Relaxed crystal structures

Pb2PdI6 (P21/c), relaxed in r2SCAN+rVV10:
{"group": "P2_1/n", "cell": {"a": 7.833, "b": 7.733, "c": 10.774, "beta": 95.05}, "sites": [["Pd", "2a", 0, 0, 0], ["Pb", "4e", 0.5353, 0.907, 0.2022], ["I", "4e", 0.146, 0.0334, 0.2286], ["I", "4e", 0.6384, 0.2311, 0.0548], ["I", "4e", 0.1445, 0.2948, 0.9357]]}

HgPt2I6 (C2/c), relaxed in r2SCAN+rVV10:
{"group": "C2/c", "cell": {"a": 21.532, "b": 9.166, "c": 6.946, "beta": 104.33}, "sites": [["Hg", "4e", 0.5, -0.0876, 0.25], ["Pt", "8f", 0.32, 0.3808, 0.1138], ["I", "8f", 0.2407, 0.337, 0.7683], ["I", "8f", 0.387, 0.5826, 0.9802], ["I", "8f", 0.4196, 0.148, 0.9796]]}

HgPt2I6 (P-1), no spin, relaxed in r2SCAN+rVV10:
{"group": "P-1", "cell": {"a": 10.502, "b": 8.847, "c": 7.034, "alpha": 89.05, "beta": 89.16, "gamma": 85.83}, "sites": [["Hg", "2i", 0.4853, 0.6233, 0.2539], ["Pt", "2i", 0.1433, 0.1174, 0.9423], ["Pt", "2i", 0.1419, 0.3563, 0.4411], ["I", "2i", 0.9847, 0.0859, 0.2256], ["I", "2i", 0.9873, 0.4165, 0.7269], ["I", "2i", 0.2768, 0.3067, 0.129], ["I", "2i", 0.2781, 0.1417, 0.6273], ["I", "2i", 0.3403, 0.8623, 0.1441], ["I", "2i", 0.3585, 0.6209, 0.6739]]}

Pb2PtI6 (P21/c), relaxed in r2SCAN+rVV10:
{"group": "P2_1/c", "cell": {"a": 10.137, "b": 7.674, "c": 8.266, "beta": 91.47}, "sites": [["Pt", "2a", 0, 0, 0], ["Pb", "4e", 0.2733, 0.4849, 0.0975], ["I", "4e", 0.058, 0.1437, 0.2838], ["I", "4e", 0.2429, 0.8851, 0.9782], ["I", "4e", 0.4494, 0.1651, 0.3209]]}

HgPt2I6 (P-1), no spin, relaxed in r2SCAN+rVV10:
{"group": "P-1", "cell": {"a": 6.876, "b": 7.197, "c": 7.36, "alpha": 84.54, "beta": 68.39, "gamma": 68.86}, "sites": [["Hg", "1a", 0, 0, 0], ["Pt", "2i", 0.1788, 0.659, 0.4876], ["I", "2i", 0.0007, 0.4266, 0.735], ["I", "2i", 0.3332, 0.9018, 0.2379], ["I", "2i", 0.3535, 0.7245, 0.7236]]}

HgPt2I6 (P21/c), no spin, relaxed in r2SCAN+rVV10:
{"group": "P2_1/c", "cell": {"a": 11.418, "b": 8.477, "c": 7.139, "beta": 105.81}, "sites": [["Hg", "2d", 0.5, 0, 0.5], ["Pt", "4e", 0.1395, 0.1306, 1.0132], ["I", "4e", 0.9906, 0.0788, 0.2245], ["I", "4e", 0.2731, 0.3253, 0.2715], ["I", "4e", 0.3665, 0.8387, 0.2069]]}

PdPt2I6 (Pnnm), relaxed in r2SCAN+rVV10:
{"group": "Pnnm", "cell": {"a": 6.674, "b": 7.966, "c": 11.568}, "sites": [["Pd", "2a", 0, 0, 0], ["Pt", "4e", 0, 0, 0.3336], ["I", "8h", 0.2083, 0.1395, 0.1673], ["I", "4g", 0.2101, 0.1366, 0.5]]}

PdPt2I6 (P-1), no spin, relaxed in r2SCAN+rVV10:
{"group": "P-1", "cell": {"a": 8.874, "b": 8.941, "c": 8.893, "alpha": 107.27, "beta": 107.44, "gamma": 107.64}, "sites": [["Pd", "2i", 0.327, 0.1048, 0.0439], ["Pt", "2i", 0.0434, 0.3265, 0.1036], ["Pt", "2i", 0.1063, 0.045, 0.33], ["I", "2i", 0.3691, 0.4308, 0.143], ["I", "2i", 0.1449, 0.3687, 0.4289], ["I", "2i", 0.433, 0.1465, 0.3733], ["I", "2i", 0.282, 0.7773, 0.9375], ["I", "2i", 0.9361, 0.2777, 0.7764], ["I", "2i", 0.7782, 0.9377, 0.2822]]}

Pb2PtI6 (P21/c), no spin, relaxed in r2SCAN+rVV10:
{"group": "P2_1/c", "cell": {"a": 10.183, "b": 7.151, "c": 8.892, "beta": 90.2}, "sites": [["Pt", "2a", 0, 0, 0], ["Pb", "4e", 0.2747, 0.4578, 0.1104], ["I", "4e", 0.0579, 0.1974, 0.3469], ["I", "4e", 0.2413, 0.8772, 0.9693], ["I", "4e", 0.4435, 0.1514, 0.3273]]}

Pb2PtI6 (P21/c), relaxed in r2SCAN+rVV10:
{"group": "P2_1/n", "cell": {"a": 6.951, "b": 9.201, "c": 10.319, "beta": 90.58}, "sites": [["Pt", "2a", 0, 0, 0], ["Pb", "4e", 0.5441, 0.8895, 0.2864], ["I", "4e", 0.1234, 0.0334, 0.2385], ["I", "4e", 0.6868, 0.1484, 0.0549], ["I", "4e", 0.1853, 0.3487, 0.9497]]}

Pb2PtI6 (C2/m), relaxed in r2SCAN+rVV10:
{"group": "C2/m", "cell": {"a": 7.779, "b": 13.135, "c": 8.033, "beta": 114.47}, "sites": [["Pt", "2a", 0, 0, 0], ["Pb", "4g", 0, 0.3482, 0], ["I", "4i", 0.7466, 0, 0.3005], ["I", "8j", 0.2221, 0.1399, 0.2198]]}

Pb2PdI6 (P21/c), relaxed in r2SCAN+rVV10:
{"group": "P2_1/c", "cell": {"a": 10.36, "b": 7.184, "c": 8.674, "beta": 90.01}, "sites": [["Pd", "2a", 0, 0, 0], ["Pb", "4e", 0.2775, 0.4558, 0.1144], ["I", "4e", 0.0626, 0.1961, 0.345], ["I", "4e", 0.2393, 0.8758, 0.9755], ["I", "4e", 0.4461, 0.1582, 0.3275]]}
